Relaxed surfaces of Nb2CuAl3 (P4332)

Miller indices refer to the conventional cell with roughly a = 7.1 Å. A slab's termination, or an adsorbate's site, needn't be the most stable one. Unless it was free, the lattice is the bulk crystal's, which may come from another functional.

A (331) slab (84 Al, 28 Cu and 56 Nb atoms), relaxed in r2SCAN with the first 62 atoms held:
168
Lattice="10.0746 0 0 5.0373 21.957 0 0 0 27.6846" pbc="T T F"
Al 8.815 10.66 11.518
Nb 10.136 2.269 11.994
Nb 7.494 13.247 11.994
Nb 12.593 13.346 11.954
Nb 5.037 2.34 12.074
Al 4.972 19.571 12.123
Al 2.65 8.667 12.208
Cu 7.556 8.667 12.208
Nb 5.037 14.995 12.342
Al 10.009 19.721 12.293
Nb 7.494 4.087 12.422
Nb 10.136 15.066 12.422
Nb 2.519 3.988 12.462
Al 11.399 6.57 12.94
Al 8.815 6.675 12.898
Al 7.621 1.261 12.983
Cu 3.778 6.645 13.025
Al 6.231 6.75 12.983
Al 4.906 12.134 13.025
Cu 10.075 12.134 13.025
Cu 13.853 17.623 13.025
Al 2.584 1.051 13.068
Al 6.231 17.518 13.068
Al 11.399 17.698 13.11
Al 8.815 17.593 13.153
Nb 10.136 9.203 13.628
Nb 7.494 20.181 13.628
Nb 12.593 20.28 13.588
Nb 5.037 9.273 13.708
Al 10.009 4.547 13.757
Cu 7.556 15.601 13.842
Al 12.724 15.601 13.842
Al 4.972 4.698 13.927
Nb 5.037 21.929 13.976
Nb 5.099 0.043 14.057
Nb 2.519 10.922 14.097
Nb 7.494 11.021 14.057
Al 8.815 13.609 14.532
Al 7.621 8.195 14.617
Al 11.399 13.504 14.575
Al 6.231 13.684 14.617
Al 1.194 2.495 14.702
Cu 8.815 2.6 14.659
Al 6.362 2.675 14.744
Al 2.584 7.984 14.702
Cu 3.778 13.579 14.659
Al 4.906 19.068 14.659
Cu 10.075 19.068 14.659
Al 3.778 2.57 14.787
Nb 7.556 5.257 15.222
Nb 2.457 5.158 15.262
Nb 10.136 16.136 15.262
Nb 5.037 16.207 15.342
Al 10.009 11.481 15.392
Cu 2.519 0.578 15.477
Al 7.687 0.578 15.477
Nb 10.075 6.905 15.611
Al 4.972 11.631 15.562
Nb 5.099 6.976 15.691
Nb 12.593 17.856 15.731
Nb 7.494 17.955 15.691
Al 8.815 20.542 16.166
Al 5.024 21.14 7.518
Al 7.54 1.926 8.146
Al 9.94 12.955 8.07
Al 11.249 18.639 8.224
Al 6.37 18.926 8.158
Al 13.814 18.858 8.221
Cu 8.788 18.866 8.285
Al 7.709 16.834 8.932
Nb 12.573 21.327 8.886
Nb 7.493 21.351 8.869
Nb 5.109 10.218 9.019
Nb 10.085 10.484 9.04
Al 10.043 6.143 9.127
Cu 12.647 16.873 9.061
Nb 5.094 1.188 9.304
Nb 10.052 1.166 9.308
Nb 12.416 12.073 9.313
Nb 7.603 11.979 9.391
Al 2.545 9.169 9.548
Al 11.231 14.856 9.515
Al 7.607 9.045 9.618
Al 3.767 14.766 9.582
Al 6.218 3.697 9.695
Al 8.819 3.768 9.713
Al 1.346 3.896 9.725
Al 6.361 14.663 9.657
Cu 8.792 14.699 9.668
Al 10.003 20.332 9.659
Cu 5.035 20.21 9.819
Cu 3.779 3.731 9.889
Nb 5.095 17.284 10.273
Al 2.585 1.736 10.433
Nb 2.463 6.394 10.441
Al 4.963 12.633 10.4
Nb 10.073 17.363 10.419
Nb 7.562 6.306 10.469
Cu 7.564 1.78 10.632
Al 10.028 12.828 10.671
Nb 5.042 8.195 10.803
Nb 7.543 19.085 10.838
Nb 12.541 19.16 10.817
Nb 10.132 8.139 10.883
Al 4.942 5.323 11.239
Al 12.632 16.222 11.347
Al 13.85 21.696 11.332
Cu 10.061 5.141 11.414
Cu 3.765 10.684 11.394
Al 7.622 16.078 11.399
Al 6.349 21.621 11.355
Cu 8.814 21.682 11.402
Al 11.276 21.764 11.398
Al 6.266 10.591 11.456
Al 11.397 10.738 11.492
Al 11.404 20.448 16.2
Al 6.259 20.629 16.211
Cu 5.024 4.089 16.275
Al 11.275 9.436 16.285
Cu 8.812 9.518 16.281
Al 6.347 9.578 16.33
Al 12.666 14.983 16.343
Al 7.574 15.114 16.284
Cu 13.853 20.529 16.267
Al 9.98 3.942 16.43
Al 3.774 9.504 16.354
Nb 5.086 1.035 16.813
Nb 10.072 1.091 16.853
Nb 12.537 12.04 16.87
Nb 7.542 12.114 16.852
Cu 2.527 7.459 17.054
Al 4.972 18.502 17.114
Nb 7.532 2.837 17.244
Nb 2.5 2.931 17.216
Al 7.617 7.503 17.249
Al 10.023 18.435 17.184
Nb 10.073 13.842 17.266
Nb 5.097 13.913 17.417
Cu 8.816 5.512 17.803
Cu 5.032 10.991 17.867
Cu 8.813 16.45 17.868
Al 6.386 5.331 17.958
Al 3.784 5.465 17.973
Al 11.258 5.543 17.999
Al 9.999 10.855 18.025
Al 7.634 0.062 18.142
Al 2.516 0.193 18.082
Al 11.232 16.346 18.073
Al 13.83 16.439 18.23
Al 6.394 16.548 18.16
Nb 12.561 19.127 18.318
Nb 7.489 19.226 18.283
Nb 10.129 8.046 18.375
Nb 5.013 8.078 18.379
Al 5.008 3.077 18.549
Cu 12.617 14.318 18.622
Nb 10.104 20.885 18.613
Al 7.731 14.355 18.749
Nb 5.103 20.82 18.68
Nb 7.488 9.845 18.816
Nb 2.496 9.87 18.799
Cu 8.788 12.319 19.399
Al 2.507 7.315 19.54
Al 3.737 12.346 19.465
Al 6.367 12.276 19.527
Al 11.245 12.533 19.464
Cu 5.026 18.267 19.45
Al 5.022 10.061 20.171
